Relaxed point defects in Ti4B2O11 (P2/c)

Each is one defect in a periodic cell, named by the atoms that it adds and removes. Nearby atoms may have rearranged, and its site needn't be the most stable one. Unless it was free, the lattice is the bulk crystal's, which may come from another functional.

One interstitial Ti atom (B12O66Ti25, charge +3, atomic moments summing to 0.9 μB), loosely relaxed in r2SCAN:
103
Lattice="8.9278 0 0.0083 0 8.9293 0 -0.4719 0 12.9713" pbc="T T T"
Ti 3.77 7.447 0.229
O 7.329 1.471 0.274
O 7.312 4.471 0.281
O 7.337 7.457 0.276
O 5.151 8.738 1.245
O 5.198 2.885 1.294
O 5.15 6.059 1.268
Ti 7.027 2.924 1.488
Ti 7.094 5.903 1.505
Ti 7.136 8.882 1.497
O 2.892 8.904 1.64
O 0.261 0.022 1.68
Ti 1.435 1.528 1.718
O 0.275 2.992 1.686
O 2.833 2.994 1.677
Ti 1.421 4.457 1.727
O 0.25 5.961 1.678
O 2.889 6.013 1.688
Ti 1.343 7.446 1.842
B 4.144 3.271 2.024
B 4.182 0.286 2.077
B 4.183 6.11 2.246
O 7.093 1.487 2.798
O 7.064 4.512 2.793
O 7.112 7.458 2.819
O 4.38 0.954 3.235
O 4.335 4.032 3.18
O 4.353 6.816 3.389
O 1.538 1.457 3.658
O 1.544 4.49 3.668
O 1.543 7.425 3.701
B 4.504 3.325 4.394
B 4.516 0.296 4.463
B 4.511 6.212 4.628
O 8.372 0.039 4.786
Ti 7.218 1.505 4.768
O 8.369 3.007 4.753
O 5.797 3.059 4.794
Ti 7.221 4.489 4.805
O 8.374 5.985 4.78
Ti 7.226 7.461 4.783
O 5.81 0.051 4.866
Ti 1.586 2.95 4.942
Ti 1.593 5.903 5.049
O 5.825 5.988 4.975
Ti 1.59 8.917 5.022
O 3.414 2.933 5.076
O 3.418 8.876 5.155
O 3.418 5.86 5.318
O 1.316 1.495 6.207
O 1.294 4.42 6.221
O 1.295 7.427 6.223
O 7.158 1.538 6.769
O 7.178 4.48 6.783
O 7.179 7.476 6.786
O 5.053 0.087 7.793
O 5.049 3.06 7.855
O 5.047 6.025 7.866
Ti 6.881 0.049 7.964
Ti 6.878 3.016 7.997
Ti 6.876 5.992 7.983
O 2.652 5.924 8.149
O 2.658 8.906 8.099
Ti 1.259 1.484 8.16
O 2.664 2.946 8.157
O 0.112 2.959 8.228
Ti 1.252 4.455 8.175
O 0.106 5.933 8.213
Ti 1.243 7.438 8.181
O 0.107 8.927 8.215
B 3.962 8.669 8.492
B 3.965 2.69 8.558
B 3.95 5.679 8.562
O 6.952 1.5 9.323
O 6.945 4.494 9.337
O 6.942 7.461 9.325
O 4.095 8.019 9.714
O 4.12 2.009 9.765
O 4.074 5.021 9.786
O 1.395 1.483 10.203
O 1.358 4.458 10.208
O 1.329 7.441 10.192
B 4.312 2.703 10.943
B 4.307 5.699 10.949
B 4.325 8.669 10.89
Ti 7.028 1.489 11.238
Ti 7.009 4.416 11.241
Ti 6.983 7.423 11.223
O 5.618 0.009 11.285
O 5.623 2.971 11.312
O 8.181 2.967 11.324
O 5.607 5.967 11.321
O 8.188 5.957 11.336
O 8.203 8.903 11.332
Ti 1.252 0.05 11.381
Ti 1.221 5.912 11.384
Ti 1.434 2.984 11.545
O 3.256 3.043 11.708
O 3.256 6.088 11.738
O 3.272 8.843 11.766
O 1.132 1.476 12.72
O 1.126 4.492 12.725
O 1.308 7.439 12.759

One interstitial B atom (B13O66Ti24, charge +3), loosely relaxed in r2SCAN:
103
Lattice="8.9278 0 0.0083 0 8.9293 0 -0.4719 0 12.9713" pbc="T T T"
O 7.386 1.458 0.298
O 7.379 4.417 0.276
O 7.408 7.398 0.305
O 5.228 2.873 1.324
O 5.219 5.887 1.294
Ti 7.033 5.848 1.369
O 5.37 8.791 1.429
Ti 7.048 2.926 1.549
Ti 1.661 7.569 1.529
Ti 7.214 8.928 1.467
O 0.378 0.034 1.629
O 2.964 0.007 1.639
Ti 1.452 1.552 1.712
O 0.312 3.017 1.721
O 2.858 3.036 1.669
Ti 1.481 4.473 1.735
O 2.857 6 1.672
O 0.233 6.003 1.973
B 4.274 0.285 2.066
B 4.173 3.269 2.056
B 4.173 6.233 2.053
O 7.163 1.472 2.825
O 7.083 4.45 2.792
O 7.53 7.395 2.906
O 4.345 1.003 3.246
O 4.344 3.956 3.246
B 8.808 6.718 3.25
O 4.344 6.91 3.247
O 1.158 7.395 3.587
O 1.522 1.469 3.667
O 1.604 4.449 3.702
B 4.415 0.285 4.426
B 4.512 3.269 4.436
B 4.515 6.233 4.44
O 8.454 6.003 4.519
Ti 7.233 1.551 4.782
O 5.827 3.039 4.826
O 8.374 3.016 4.771
Ti 7.206 4.472 4.76
O 5.831 6.001 4.821
O 5.725 0.009 4.855
O 8.309 0.035 4.862
Ti 1.635 2.925 4.944
Ti 7.026 7.566 4.965
Ti 1.475 8.928 5.025
Ti 1.655 5.849 5.125
O 3.319 8.788 5.061
O 3.456 2.869 5.165
O 3.469 5.882 5.197
O 1.302 1.457 6.196
O 1.307 4.416 6.215
O 1.281 7.398 6.187
O 7.167 4.526 6.715
O 7.115 1.505 6.75
O 7.175 7.442 6.771
O 5.037 0.054 7.807
O 5.025 3.049 7.798
O 5.041 6.018 7.814
Ti 6.848 3.014 7.924
Ti 6.857 5.966 8.048
Ti 6.855 0.068 8.065
O 2.639 2.942 8.138
O 2.645 5.917 8.13
O 2.645 8.894 8.132
Ti 1.238 1.479 8.206
O 0.083 2.954 8.178
Ti 1.235 4.441 8.248
O 0.092 5.925 8.199
Ti 1.235 7.429 8.208
O 0.086 8.913 8.179
B 3.948 2.696 8.533
B 3.95 5.668 8.532
B 3.951 8.638 8.531
O 6.905 1.516 9.29
O 6.909 4.465 9.276
O 6.912 7.456 9.303
O 4.109 2.026 9.732
O 4.109 4.994 9.733
O 4.109 7.967 9.733
O 1.313 1.515 10.173
O 1.309 4.464 10.187
O 1.309 7.455 10.165
B 4.272 2.697 10.932
B 4.269 5.669 10.933
B 4.269 8.639 10.934
Ti 6.985 4.437 11.217
Ti 6.982 1.475 11.257
O 5.58 2.945 11.325
O 8.136 2.953 11.287
O 5.574 5.921 11.333
O 8.127 5.924 11.267
Ti 6.984 7.425 11.257
O 5.574 8.897 11.331
O 8.133 8.912 11.287
Ti 1.367 0.071 11.399
Ti 1.365 5.964 11.417
Ti 1.371 3.014 11.539
O 3.183 0.05 11.661
O 3.193 3.045 11.668
O 3.179 6.014 11.653
O 1.103 1.506 12.715
O 1.045 7.442 12.694
O 1.051 4.524 12.75

One interstitial B atom (B13O66Ti24, charge +2, atomic moments summing to 0.9 μB), loosely relaxed in r2SCAN:
103
Lattice="8.9278 0 0.0083 0 8.9293 0 -0.4719 0 12.9713" pbc="T T T"
O 7.381 1.461 0.283
O 7.39 4.426 0.268
O 7.41 7.399 0.294
O 5.26 2.889 1.329
O 5.235 5.901 1.3
Ti 7.052 5.852 1.367
O 5.372 8.795 1.433
Ti 7.226 0.006 1.463
Ti 1.649 7.543 1.54
O 0.352 0.044 1.624
O 2.961 0.017 1.641
Ti 7.093 2.932 1.553
Ti 1.467 1.534 1.713
O 0.306 3.001 1.706
O 2.88 3.022 1.659
Ti 1.508 4.468 1.737
O 2.877 5.989 1.672
B 4.192 3.266 2.05
O 0.218 5.999 1.981
B 4.268 0.287 2.065
B 4.183 6.239 2.053
O 7.165 1.471 2.82
O 7.088 4.453 2.79
O 7.525 7.398 2.907
O 4.345 1.007 3.246
O 4.343 3.955 3.244
O 4.348 6.917 3.248
B 8.805 6.714 3.251
O 1.159 7.394 3.59
O 1.52 1.468 3.674
O 1.597 4.45 3.706
B 4.418 0.288 4.427
B 4.497 3.269 4.438
B 4.508 6.236 4.441
O 8.461 5.998 4.515
Ti 7.22 1.528 4.78
O 5.809 3.031 4.833
O 8.374 3.003 4.787
Ti 7.185 4.464 4.756
O 5.814 5.987 4.827
O 5.725 0.022 4.857
O 8.332 0.044 4.868
Ti 1.598 2.928 4.939
Ti 1.464 0.006 5.029
Ti 7.035 7.548 4.954
Ti 1.637 5.853 5.127
O 3.317 8.79 5.057
O 3.431 2.886 5.16
O 3.454 5.895 5.192
O 1.306 1.458 6.21
O 1.298 4.424 6.224
O 1.278 7.398 6.198
O 7.163 4.527 6.731
O 7.111 1.505 6.766
O 7.171 7.443 6.782
O 5.032 0.056 7.807
O 5.023 3.053 7.801
O 5.036 6.02 7.814
Ti 6.851 3.015 7.926
Ti 6.857 5.967 8.046
Ti 6.855 0.065 8.061
O 2.64 2.945 8.141
O 2.645 5.916 8.132
O 2.645 8.892 8.134
Ti 1.235 1.48 8.208
O 0.078 2.954 8.182
Ti 1.23 4.441 8.248
O 0.088 5.927 8.204
Ti 1.231 7.429 8.211
O 0.084 8.913 8.184
B 3.947 2.698 8.533
B 3.949 5.668 8.532
B 3.949 8.637 8.532
O 6.902 1.513 9.294
O 6.907 4.465 9.284
O 6.907 7.455 9.306
O 4.109 2.024 9.732
O 4.109 4.992 9.732
O 4.109 7.965 9.732
O 1.317 1.511 10.17
O 1.312 4.463 10.177
O 1.314 7.452 10.158
B 4.272 2.698 10.931
B 4.27 5.668 10.932
B 4.27 8.638 10.933
Ti 6.989 4.437 11.217
Ti 6.984 1.475 11.256
O 5.58 2.948 11.321
O 8.139 2.952 11.282
O 5.575 5.92 11.33
O 8.13 5.926 11.259
Ti 6.987 7.425 11.253
O 5.575 8.896 11.329
O 8.134 8.912 11.281
Ti 1.366 0.066 11.406
Ti 1.363 5.963 11.421
Ti 1.369 3.017 11.538
O 3.187 0.052 11.66
O 3.197 3.048 11.665
O 3.184 6.016 11.652
O 1.107 1.505 12.696
O 1.055 4.525 12.735
O 1.047 7.44 12.679

O in place of one Ti atom (B12O67Ti23, charge -2), loosely relaxed in r2SCAN:
102
Lattice="8.9278 0 0.0083 0 8.9293 0 -0.4719 0 12.9713" pbc="T T T"
O 7.301 7.422 0.249
O 7.271 1.512 0.271
O 7.295 4.428 0.275
O 5.218 5.862 1.306
O 5.228 8.838 1.273
Ti 7.058 5.915 1.484
Ti 7.07 8.892 1.476
Ti 7.038 2.939 1.559
O 5.189 2.952 1.57
O 0.234 5.996 1.582
O 2.84 5.973 1.576
Ti 1.42 7.434 1.639
O 0.238 8.9 1.567
O 2.851 8.919 1.56
Ti 1.397 1.491 1.749
O 0.228 2.983 1.68
O 2.799 2.98 1.653
Ti 1.393 4.474 1.75
B 4.135 0.229 1.988
B 4.125 6.197 2.014
B 4.037 3.149 2.242
O 7.144 1.45 2.808
O 7.113 4.494 2.815
O 7.1 7.446 2.798
O 4.313 0.866 3.209
O 4.287 6.801 3.246
O 1.51 1.208 3.51
O 3.992 3.63 3.541
O 1.46 4.652 3.529
O 1.522 7.398 3.598
B 4.526 0.192 4.404
B 4.483 6.162 4.465
B 4.503 3.035 4.648
O 5.835 0.03 4.808
O 8.402 0.002 4.838
Ti 7.305 1.521 4.779
O 5.853 2.982 4.839
O 8.333 3.012 4.773
Ti 7.257 4.475 4.779
O 5.802 5.987 4.845
O 8.351 6.003 4.777
Ti 7.21 7.467 4.753
Ti 1.653 8.846 4.816
Ti 1.59 5.812 4.928
O 3.482 8.668 5.109
O 3.437 5.757 5.201
O 2.3 2.569 5.511
O 3.782 2.422 5.657
O 1.679 1.495 6.164
O 1.328 7.448 6.188
O 1.176 4.7 6.324
O 7.135 1.537 6.767
O 7.153 4.517 6.776
O 7.136 7.483 6.77
O 5.04 0.094 7.815
O 5.052 6.05 7.839
O 5.069 3.098 7.885
Ti 6.879 0.061 7.97
Ti 6.903 3.039 8.006
Ti 6.903 6.017 7.992
O 0.117 0.08 8.081
Ti 1.23 4.512 8.093
Ti 1.244 7.478 8.061
O 2.669 0 8.159
O 0.094 2.968 8.15
O 2.671 3.038 8.153
O 2.664 5.994 8.158
Ti 1.286 1.54 8.282
O 0.061 6.031 8.253
B 3.958 5.706 8.54
B 3.964 8.665 8.538
B 3.96 2.755 8.56
O 6.931 1.516 9.303
O 6.945 4.497 9.312
O 6.925 7.504 9.302
O 4.081 2.03 9.74
O 4.107 4.992 9.725
O 4.128 7.974 9.731
O 1.322 1.523 10.142
O 1.304 7.506 10.146
O 1.305 4.491 10.168
B 4.256 2.713 10.937
B 4.265 5.687 10.916
B 4.274 8.666 10.923
O 5.575 0.004 11.304
O 8.121 0.013 11.298
Ti 6.979 1.503 11.265
O 5.567 2.978 11.294
O 8.124 2.978 11.29
Ti 6.979 4.475 11.268
O 5.572 5.947 11.292
O 8.117 5.958 11.286
Ti 6.984 7.456 11.252
Ti 1.359 5.994 11.351
Ti 1.366 0.027 11.483
Ti 1.351 3.065 11.533
O 3.209 0.098 11.647
O 3.198 6.054 11.633
O 3.206 3.064 11.686
O 1.074 7.464 12.642
O 1.061 1.519 12.655
O 1.065 4.515 12.664

O in place of one Ti atom (B12O67Ti23, charge -4), loosely relaxed in r2SCAN:
102
Lattice="8.9278 0 0.0083 0 8.9293 0 -0.4719 0 12.9713" pbc="T T T"
O 7.38 1.435 0.236
O 7.296 4.507 0.203
O 7.324 7.388 0.222
O 0.313 3.308 1.159
O 5.28 8.866 1.329
O 5.415 2.919 1.401
O 5.33 5.888 1.37
Ti 7.315 2.933 1.529
O 3.065 3.314 1.545
Ti 7.253 5.915 1.523
Ti 7.142 8.903 1.5
O 2.934 6.035 1.645
Ti 1.699 4.545 1.72
O 0.325 5.995 1.677
Ti 1.463 7.643 1.707
O 0.106 8.744 1.719
O 2.93 8.779 1.669
B 4.169 0.222 2.044
B 4.335 3.366 2.028
B 4.244 6.257 2.048
O 0.054 2.43 2.243
O 7.233 4.458 2.838
O 7.007 1.362 2.889
O 7.102 7.379 2.856
O 4.317 0.878 3.275
O 4.431 3.957 3.309
O 4.364 6.879 3.293
O 1.557 4.43 3.672
O 1.55 7.389 3.732
O 1.651 1.41 3.85
B 4.491 0.21 4.462
B 4.542 3.235 4.471
B 4.521 6.171 4.464
Ti 7.2 1.446 4.733
Ti 7.215 7.417 4.744
O 8.377 2.94 4.831
Ti 7.259 4.432 4.771
O 8.379 5.939 4.829
O 8.371 8.899 4.825
Ti 1.622 2.866 4.938
O 5.838 2.953 4.879
O 5.823 5.914 4.867
O 5.804 8.895 4.875
Ti 1.606 5.9 5.014
Ti 1.614 8.896 4.955
O 3.466 2.901 5.197
O 3.45 5.834 5.203
O 3.455 8.785 5.239
O 1.311 4.435 6.239
O 1.324 1.461 6.284
O 1.317 7.363 6.257
O 7.132 1.479 6.782
O 7.145 4.459 6.77
O 7.131 7.435 6.776
O 5.019 0.062 7.807
O 5.021 3.03 7.799
O 5.022 6.007 7.798
Ti 6.871 0.014 7.978
Ti 6.874 2.989 7.993
Ti 6.875 5.97 8.003
O 2.648 2.949 8.138
O 2.649 5.915 8.13
O 2.645 8.888 8.135
Ti 1.221 1.459 8.212
O 0.063 2.95 8.189
Ti 1.225 4.432 8.202
O 0.062 5.919 8.185
Ti 1.22 7.413 8.196
O 0.063 8.898 8.182
B 3.945 2.685 8.522
B 3.945 5.652 8.512
B 3.943 8.635 8.524
O 6.906 1.485 9.295
O 6.892 4.455 9.282
O 6.899 7.433 9.286
O 4.111 1.995 9.715
O 4.106 4.962 9.706
O 4.109 7.952 9.72
O 1.334 1.504 10.127
O 1.315 4.482 10.121
O 1.319 7.447 10.11
B 4.275 2.684 10.91
B 4.272 5.674 10.888
B 4.279 8.646 10.913
O 8.132 5.935 11.233
O 8.143 8.907 11.244
Ti 7.008 1.477 11.28
O 5.582 2.934 11.287
O 8.135 2.972 11.262
Ti 6.974 4.459 11.297
O 5.575 5.936 11.252
Ti 6.994 7.426 11.285
O 5.587 8.902 11.28
Ti 1.365 6.014 11.425
Ti 1.363 0.085 11.521
Ti 1.356 3.006 11.547
O 3.228 0.089 11.642
O 3.218 3.062 11.629
O 3.221 6.057 11.612
O 1.108 1.516 12.588
O 1.138 4.572 12.625
O 1.075 7.466 12.639

O in place of one Ti atom (B12O67Ti23, charge -1, atomic moments summing to 0.9 μB), loosely relaxed in r2SCAN:
102
Lattice="8.9278 0 0.0083 0 8.9293 0 -0.4719 0 12.9713" pbc="T T T"
O 7.284 1.498 0.276
O 7.305 4.43 0.279
O 7.305 7.416 0.254
O 5.218 5.863 1.327
O 5.226 8.837 1.286
O 5.195 2.945 1.533
Ti 7.055 5.912 1.484
Ti 7.062 8.886 1.476
Ti 7.045 2.935 1.551
O 2.797 2.977 1.638
O 0.241 5.991 1.602
O 2.841 5.976 1.595
Ti 1.424 7.423 1.595
O 0.243 8.889 1.584
O 2.85 8.913 1.57
O 0.235 2.977 1.688
Ti 1.395 1.475 1.752
Ti 1.393 4.466 1.763
B 4.133 0.234 1.999
B 4.125 6.21 2.03
B 4.045 3.158 2.192
O 7.135 1.449 2.812
O 7.115 4.485 2.819
O 7.11 7.442 2.811
O 4.307 0.881 3.218
O 4.286 6.827 3.259
O 1.515 1.211 3.524
O 4.01 3.669 3.491
O 1.469 4.633 3.55
O 1.545 7.369 3.602
B 4.499 0.201 4.415
B 4.489 6.171 4.466
B 4.521 3.115 4.601
O 5.811 0.011 4.817
O 8.407 0.005 4.843
Ti 7.292 1.513 4.777
O 8.326 2.996 4.771
Ti 7.279 4.479 4.779
O 5.81 5.983 4.84
O 8.366 6.002 4.792
Ti 7.192 7.458 4.755
Ti 1.586 8.763 4.753
O 5.835 2.994 4.851
Ti 1.593 5.764 4.97
O 3.429 8.754 5.134
O 3.448 5.755 5.202
O 2.286 2.585 5.377
O 3.732 2.554 5.649
O 1.686 1.686 6.085
O 1.327 7.426 6.185
O 1.237 4.612 6.332
O 7.138 1.535 6.761
O 7.158 4.506 6.773
O 7.141 7.478 6.771
O 5.041 0.098 7.796
O 5.047 6.046 7.827
O 5.064 3.082 7.87
Ti 6.879 0.06 7.968
Ti 6.906 3.034 8.005
Ti 6.891 6.011 7.988
O 2.665 0.033 8.128
O 0.132 0.087 8.073
Ti 1.224 4.506 8.133
Ti 1.243 7.479 8.059
O 0.106 2.956 8.168
O 2.672 3.019 8.159
O 0.074 6.016 8.237
O 2.66 5.994 8.167
Ti 1.297 1.533 8.393
B 3.957 5.704 8.538
B 3.963 8.682 8.518
B 3.969 2.748 8.568
O 6.935 1.512 9.302
O 6.946 4.49 9.309
O 6.929 7.497 9.295
O 4.085 2.03 9.75
O 4.115 4.986 9.719
O 4.112 7.993 9.711
O 1.3 7.511 10.146
O 1.307 1.52 10.182
O 1.312 4.473 10.182
B 4.259 2.711 10.949
B 4.267 5.681 10.912
B 4.271 8.667 10.912
O 8.123 0.005 11.301
Ti 6.982 1.495 11.264
O 5.571 2.975 11.303
O 8.13 2.973 11.299
Ti 6.98 4.469 11.267
O 5.573 5.943 11.293
Ti 1.361 5.986 11.33
O 8.121 5.954 11.28
Ti 6.98 7.448 11.252
O 5.572 8.926 11.297
Ti 1.366 0.006 11.511
O 3.203 0.089 11.646
Ti 1.351 3.067 11.59
O 3.194 6.053 11.62
O 3.204 3.058 11.696
O 1.07 7.449 12.641
O 1.058 1.507 12.673
O 1.066 4.53 12.677

O in place of one Ti atom (B12O67Ti23, charge -3, atomic moments summing to 0.9 μB), loosely relaxed in r2SCAN:
102
Lattice="8.9278 0 0.0083 0 8.9293 0 -0.4719 0 12.9713" pbc="T T T"
O 7.287 4.476 0.217
O 7.333 7.38 0.237
O 7.371 1.452 0.267
O 5.335 2.911 1.349
O 0.282 3.284 1.262
O 5.261 8.862 1.327
O 5.351 5.884 1.378
Ti 7.161 2.905 1.497
O 3.004 3.286 1.544
Ti 7.26 5.894 1.519
Ti 7.115 8.868 1.498
O 2.977 6.07 1.639
Ti 1.765 4.653 1.706
O 0.333 5.979 1.676
Ti 1.446 7.697 1.713
O 0.101 8.81 1.732
O 2.912 8.811 1.67
B 4.157 0.237 2.049
B 4.26 3.347 2.028
B 4.288 6.288 2.061
O 0.119 2.388 2.21
O 7.23 4.399 2.813
O 7.112 7.377 2.843
O 6.964 1.383 2.871
O 4.315 0.888 3.277
O 4.421 3.928 3.29
O 4.385 6.902 3.3
O 1.57 4.434 3.648
O 1.553 7.397 3.717
O 1.664 1.416 3.856
B 4.495 0.211 4.462
B 4.547 3.231 4.471
B 4.534 6.179 4.47
Ti 7.195 1.441 4.726
Ti 7.227 7.411 4.744
O 8.391 2.927 4.79
Ti 7.273 4.422 4.777
O 8.385 5.931 4.803
O 8.37 8.905 4.805
O 5.846 2.964 4.874
O 5.836 5.904 4.854
O 5.809 8.892 4.867
Ti 1.642 2.868 4.954
Ti 1.613 5.901 5.004
Ti 1.624 8.899 4.96
O 3.481 2.905 5.209
O 3.459 5.836 5.194
O 3.461 8.783 5.239
O 1.312 4.44 6.229
O 1.316 7.359 6.248
O 1.329 1.461 6.284
O 7.136 1.478 6.777
O 7.159 4.453 6.763
O 7.138 7.431 6.767
O 5.028 0.052 7.814
O 5.031 3.025 7.801
O 5.032 5.999 7.8
Ti 6.876 0.004 7.97
Ti 6.878 2.983 7.98
Ti 6.88 5.967 8.005
O 2.653 2.952 8.138
O 2.654 5.916 8.13
O 2.65 8.885 8.137
Ti 1.226 1.458 8.214
O 0.068 2.95 8.19
Ti 1.23 4.432 8.2
O 0.067 5.919 8.184
Ti 1.228 7.412 8.194
O 0.068 8.896 8.182
B 3.95 2.684 8.522
B 3.95 5.65 8.515
B 3.947 8.632 8.532
O 6.915 1.479 9.303
O 6.897 4.453 9.284
O 6.906 7.43 9.289
O 4.114 1.995 9.715
O 4.107 4.966 9.712
O 4.11 7.956 9.731
O 1.338 1.505 10.132
O 1.313 4.487 10.129
O 1.314 7.445 10.123
B 4.279 2.684 10.909
B 4.268 5.674 10.896
B 4.275 8.649 10.925
O 8.127 5.93 11.249
Ti 7.008 1.474 11.254
O 5.586 2.93 11.289
O 8.134 2.97 11.271
Ti 6.976 4.455 11.277
O 5.573 5.935 11.264
Ti 6.988 7.421 11.28
O 5.587 8.902 11.295
O 8.136 8.905 11.26
Ti 1.361 6.02 11.426
Ti 1.36 0.095 11.535
Ti 1.371 3.012 11.533
O 3.226 3.065 11.632
O 3.214 6.05 11.624
O 3.224 0.091 11.654
O 1.087 1.538 12.595
O 1.12 4.56 12.649
O 1.07 7.469 12.658

O in place of one B atom (B11O67Ti24, charge +1, atomic moments summing to 1.7 μB), loosely relaxed in r2SCAN:
102
Lattice="8.9278 0 0.0083 0 8.9293 0 -0.4719 0 12.9713" pbc="T T T"
O 7.339 1.437 0.289
O 7.363 4.452 0.28
O 7.338 7.455 0.291
O 4.19 0.543 1.209
O 5.23 2.946 1.255
O 5.219 5.855 1.301
O 5.102 8.589 1.306
Ti 7.038 2.947 1.468
Ti 7.033 5.924 1.485
Ti 7.396 8.911 1.574
O 0.354 0.014 1.728
Ti 1.512 1.573 1.738
O 0.298 2.982 1.692
O 2.861 3.015 1.651
Ti 1.431 4.468 1.727
O 0.299 5.982 1.689
O 2.862 5.963 1.661
Ti 1.497 7.367 1.713
O 2.92 0.061 1.76
B 4.18 3.282 2.03
B 4.174 6.212 2.074
O 7.099 1.47 2.795
O 7.128 4.46 2.805
O 7.112 7.447 2.798
O 4.364 3.898 3.24
O 4.338 6.841 3.27
O 1.551 1.488 3.672
O 1.533 4.458 3.663
O 1.549 7.421 3.664
O 4.33 1.576 3.818
B 4.542 2.954 4.307
B 4.501 6.188 4.468
B 4.51 0.439 4.618
O 5.807 0.042 4.804
O 8.379 0.007 4.766
Ti 7.247 1.518 4.814
O 8.396 2.999 4.777
Ti 7.163 4.481 4.754
O 8.365 5.976 4.782
Ti 7.225 7.445 4.795
O 5.874 3.018 4.876
O 5.814 5.968 4.865
Ti 1.493 2.947 5.006
Ti 1.607 5.911 4.996
Ti 1.582 8.875 4.981
O 3.417 8.792 5.135
O 3.425 2.947 5.231
O 3.425 5.849 5.205
O 1.325 1.463 6.201
O 1.321 4.424 6.209
O 1.311 7.419 6.204
O 7.158 1.497 6.759
O 7.167 4.484 6.774
O 7.142 7.47 6.758
O 5.029 0.072 7.789
O 5.034 3.037 7.813
O 5.033 6.01 7.813
Ti 6.864 0.029 8.011
Ti 6.865 3.022 7.978
Ti 6.865 5.984 7.976
O 2.65 2.943 8.148
O 2.647 5.917 8.145
O 2.647 8.9 8.134
Ti 1.239 1.472 8.218
O 0.091 2.952 8.183
Ti 1.24 4.445 8.234
O 0.093 5.929 8.187
Ti 1.238 7.423 8.208
O 0.093 8.907 8.187
B 3.955 2.687 8.539
B 3.953 5.662 8.536
B 3.954 8.64 8.513
O 6.919 1.491 9.303
O 6.921 4.47 9.303
O 6.918 7.452 9.299
O 4.115 2.007 9.736
O 4.113 4.982 9.734
O 4.121 7.953 9.707
O 1.304 1.495 10.173
O 1.308 4.468 10.176
O 1.302 7.44 10.172
B 4.275 2.689 10.932
B 4.276 5.663 10.93
B 4.271 8.637 10.9
Ti 6.982 1.471 11.247
O 5.579 2.949 11.322
O 8.136 2.947 11.305
Ti 6.996 4.446 11.25
O 5.578 5.926 11.321
O 8.135 5.94 11.303
Ti 6.98 7.423 11.26
O 5.567 8.901 11.311
O 8.135 8.908 11.293
Ti 1.349 0.039 11.467
Ti 1.365 3.011 11.498
Ti 1.369 5.988 11.482
O 3.188 0.045 11.625
O 3.196 3.032 11.661
O 3.198 6.012 11.659
O 1.108 1.492 12.724
O 1.079 4.482 12.71
O 1.111 7.47 12.727

O in place of one B atom (B11O67Ti24, charge -1), loosely relaxed in r2SCAN:
102
Lattice="8.9278 0 0.0083 0 8.9293 0 -0.4719 0 12.9713" pbc="T T T"
O 7.381 1.461 0.245
O 7.362 4.445 0.251
O 7.318 7.439 0.261
O 5.171 8.772 1.226
O 5.254 2.891 1.25
O 5.236 5.841 1.277
Ti 7.076 2.952 1.434
O 2.886 0.024 1.547
Ti 7.057 5.905 1.511
Ti 7.043 8.876 1.498
O 2.869 2.974 1.61
O 2.866 5.952 1.64
O 0.336 0.004 1.679
Ti 1.462 1.506 1.715
O 0.307 2.987 1.679
Ti 1.478 4.455 1.74
O 0.305 5.944 1.673
Ti 1.444 7.406 1.733
B 4.185 3.183 2.023
B 4.178 6.191 2.04
O 4.172 0.354 2.086
O 7.082 1.449 2.766
O 7.132 4.442 2.781
O 7.143 7.414 2.786
O 4.353 3.768 3.247
O 4.364 6.803 3.241
O 1.596 1.497 3.65
O 1.547 4.466 3.664
O 1.539 7.423 3.656
O 4.847 1.566 4.119
B 4.518 2.982 4.438
B 4.567 6.189 4.456
B 4.562 0.359 4.726
Ti 6.915 1.559 4.694
O 8.314 2.917 4.745
O 8.348 0.069 4.752
Ti 7.281 4.47 4.771
O 5.873 5.969 4.837
O 8.436 5.985 4.783
Ti 7.298 7.467 4.78
Ti 1.495 0.008 4.944
O 5.796 8.695 4.922
Ti 1.596 2.972 5.011
O 5.841 3.266 5.033
Ti 1.647 5.944 5.013
O 3.361 8.864 5.089
O 3.468 5.897 5.201
O 3.356 3.026 5.257
O 1.297 1.458 6.215
O 1.268 4.477 6.22
O 1.312 7.442 6.209
O 7.065 1.498 6.73
O 7.234 4.51 6.806
O 7.199 7.453 6.792
O 5.018 0.057 7.78
O 5.024 3.064 7.808
O 5.032 6.021 7.798
Ti 6.866 3.009 7.95
Ti 6.868 0.042 7.971
Ti 6.874 5.99 7.971
O 2.642 2.957 8.137
O 2.648 5.927 8.127
O 2.648 8.908 8.138
Ti 1.234 1.483 8.194
O 0.082 2.955 8.179
Ti 1.224 4.463 8.206
O 0.093 5.952 8.218
Ti 1.235 7.443 8.194
O 0.083 8.92 8.185
B 3.947 2.703 8.525
B 3.953 5.669 8.514
B 3.951 8.643 8.518
O 6.917 1.497 9.276
O 6.903 4.466 9.302
O 6.899 7.458 9.303
O 4.108 2.01 9.716
O 4.105 4.989 9.715
O 4.115 7.963 9.716
O 1.312 1.493 10.152
O 1.31 4.47 10.153
O 1.318 7.448 10.154
B 4.273 2.69 10.914
B 4.269 5.669 10.912
B 4.27 8.653 10.909
Ti 6.987 4.442 11.224
Ti 6.982 7.418 11.24
Ti 6.993 1.462 11.254
O 5.576 2.946 11.298
O 8.136 2.956 11.261
O 5.572 5.926 11.299
O 8.134 5.937 11.273
O 5.57 8.917 11.299
O 8.136 8.901 11.262
Ti 1.356 0.037 11.464
Ti 1.359 3.017 11.476
Ti 1.358 5.995 11.479
O 3.193 0.072 11.63
O 3.199 3.042 11.639
O 3.196 6.017 11.642
O 1.06 1.507 12.671
O 1.078 4.482 12.681
O 1.08 7.457 12.689
